Relaxed crystal structures

Hf8Zr2NiSb5 (I422), relaxed in r2SCAN:
{"group": "I422", "cell": {"a": 10.995, "c": 5.511}, "sites": [["Hf", "16k", 0.075, 0.2153, 0.2423], ["Zr", "4c", 0, 0.5, 0], ["Ni", "2a", 0, 0, 0], ["Sb", "2b", 0, 0, 0.5], ["Sb", "8j", 0.1653, 0.6653, 0.25]]}

Li2Ni3Sb2 (R3m), relaxed in r2SCAN:
{"group": "R3m", "cell": {"a": 4.179, "c": 20.23}, "sites": [["Li", "3a", 0, 0, 0], ["Li", "3a", 0, 0, 0.4854], ["Ni", "3a", 0, 0, 0.1245], ["Ni", "3a", 0, 0, 0.6142], ["Ni", "3a", 0, 0, 0.8697], ["Sb", "3a", 0, 0, 0.2483], ["Sb", "3a", 0, 0, 0.7421]]}

Ni9InSb2 (P4/mmm), relaxed in r2SCAN:
{"group": "P4/mmm", "cell": {"a": 3.691, "c": 11.059}, "sites": [["Ni", "1a", 0, 0, 0], ["Ni", "2e", 0, 0.5, 0.5], ["Ni", "2g", 0, 0, 0.337], ["Ni", "4i", 0, 0.5, 0.1695], ["In", "1c", 0.5, 0.5, 0], ["Sb", "2h", 0.5, 0.5, 0.331]]}

Ni9InSb2 (Cmcm), relaxed in r2SCAN:
{"group": "Cmcm", "cell": {"a": 15.738, "b": 9.075, "c": 4.218}, "sites": [["In", "4c", 0, 0.3385, 0.25], ["Sb", "8g", 0.336, 0.3308, 0.25], ["Ni", "4c", 0, 0.8421, 0.25], ["Ni", "8g", 0.3301, 0.8384, 0.25], ["Ni", "8g", 0.0805, 0.0812, 0.25], ["Ni", "8g", 0.2494, 0.0799, 0.25], ["Ni", "8g", 0.4086, 0.0788, 0.25]]}

Ni6CdSb (Fm-3m), relaxed in r2SCAN:
{"group": "Fm-3m", "cell": {"a": 7.37}, "sites": [["Sb", "4a", 0, 0, 0], ["Cd", "4b", 0.5, 0.5, 0.5], ["Ni", "24d", 0, 0.25, 0.25]]}
